Relaxed surfaces of Au4Bi6Zr12C9 (P-3)

Miller indices refer to the conventional cell with roughly a = 5.8 Å, c = 39.0 Å. A slab's termination, or an adsorbate's site, needn't be the most stable one. Unless it was free, the lattice is the bulk crystal's, which may come from another functional.

A (0001) slab (8 Au, 12 Bi, 18 C and 24 Zr atoms), relaxed in r2SCAN:
62
Lattice="5.8259 0 0 -2.913 5.0454 0 0 0 49.9676" pbc="T T F"
Bi 3.884 0 7.481
Bi 0.971 1.682 7.481
Bi -1.942 3.363 7.481
Zr 0 0 10.015
Zr 2.913 1.682 10.015
Zr 0 3.364 10.015
C 1.942 0 11.177
C -0.971 1.682 11.177
C 1.942 3.364 11.177
Zr 3.884 0 12.641
Zr 0.971 1.682 12.641
Zr -1.942 3.364 12.641
C 0 0 13.948
C 2.913 1.682 13.948
C 0 3.364 13.948
Zr 1.942 0 15.26
Zr -0.971 1.682 15.26
Zr 1.942 3.364 15.26
C 3.884 0 16.719
C 0.972 1.682 16.719
C -1.942 3.363 16.719
Zr 0 0 17.883
Zr 2.913 1.682 17.885
Zr 0 3.364 17.883
Bi -0.962 1.682 20.452
Bi 1.937 3.372 20.452
Bi -0.976 5.038 20.452
Au -0.013 1.678 23.712
Au -1.453 4.217 23.712
Au 1.466 4.195 23.712
Au 2.913 1.682 23.762
Au 0 3.364 26.205
Au 4.366 0.828 26.256
Au 1.447 0.85 26.256
Au 2.926 3.367 26.256
Bi 3.889 0.008 29.516
Bi 0.975 1.674 29.516
Bi 3.875 3.364 29.516
Zr 0 0 32.084
Zr 2.913 1.682 32.084
Zr 0 3.364 32.083
C 1.942 0 33.248
C -0.971 1.682 33.248
C 1.941 3.364 33.248
Zr 3.884 0 34.708
Zr 0.971 1.682 34.708
Zr -1.942 3.364 34.708
C 0 0 36.02
C 2.913 1.682 36.02
C 0 3.364 36.02
Zr 1.942 0 37.327
Zr -0.971 1.682 37.327
Zr 1.942 3.364 37.327
C 3.884 0 38.791
C 0.971 1.682 38.791
C -1.942 3.364 38.791
Zr 0 0 39.953
Zr 2.913 1.682 39.953
Zr 0 3.364 39.952
Bi 1.942 0 42.486
Bi -0.971 1.682 42.486
Bi 1.942 3.364 42.486

A (0001) slab with F added as an adsorbate (8 Au, 12 Bi, 18 C, 1 F and 24 Zr atoms), relaxed in r2SCAN with the first 56 atoms held:
63
Lattice="5.8259 0 0 -2.913 5.0454 0 0 0 49.9676" pbc="T T F"
Bi 3.884 0 6.231
Bi 0.971 1.682 6.231
Bi -1.942 3.363 6.231
Zr 0 0 8.765
Zr 2.913 1.682 8.765
Zr 0 3.364 8.765
C 1.942 0 9.927
C -0.971 1.682 9.927
C 1.942 3.364 9.927
Zr 3.884 0 11.391
Zr 0.971 1.682 11.391
Zr -1.942 3.364 11.391
C 0 0 12.698
C 2.913 1.682 12.698
C 0 3.364 12.698
Zr 1.942 0 14.01
Zr -0.971 1.682 14.01
Zr 1.942 3.364 14.01
C 3.884 0 15.469
C 0.972 1.682 15.469
C -1.942 3.363 15.469
Zr 0 0 16.633
Zr 2.913 1.682 16.635
Zr 0 3.364 16.633
Bi -0.962 1.682 19.202
Bi 1.937 3.372 19.202
Bi -0.976 5.038 19.202
Au -0.013 1.678 22.462
Au 2.913 1.682 22.512
Au -1.453 4.217 22.462
Au 1.466 4.195 22.462
Au 4.366 0.828 25.006
Au 1.447 0.85 25.006
Au 0 3.364 24.955
Au 2.926 3.367 25.006
Bi 3.889 0.008 28.266
Bi 0.975 1.674 28.266
Bi 3.875 3.364 28.266
Zr 0 0 30.834
Zr 2.913 1.682 30.835
Zr 0 3.364 30.833
C 1.942 0 31.998
C -0.971 1.682 31.998
C 1.941 3.364 31.998
Zr 3.884 0 33.458
Zr 0.971 1.682 33.458
Zr -1.942 3.364 33.458
C 0 0 34.77
C 2.913 1.682 34.77
C 0 3.364 34.77
Zr 1.942 0 36.077
Zr -0.971 1.682 36.077
Zr 1.942 3.364 36.077
C 3.884 0 37.541
C 0.971 1.682 37.541
C -1.942 3.364 37.541
Zr 0.005 0.008 38.699
Zr 2.903 1.682 38.698
Zr 0.005 3.354 38.697
Bi 4.784 1.688 41.314
Bi 1.968 3.424 41.322
Bi -0.947 4.998 41.347
F 0.982 1.647 42.808
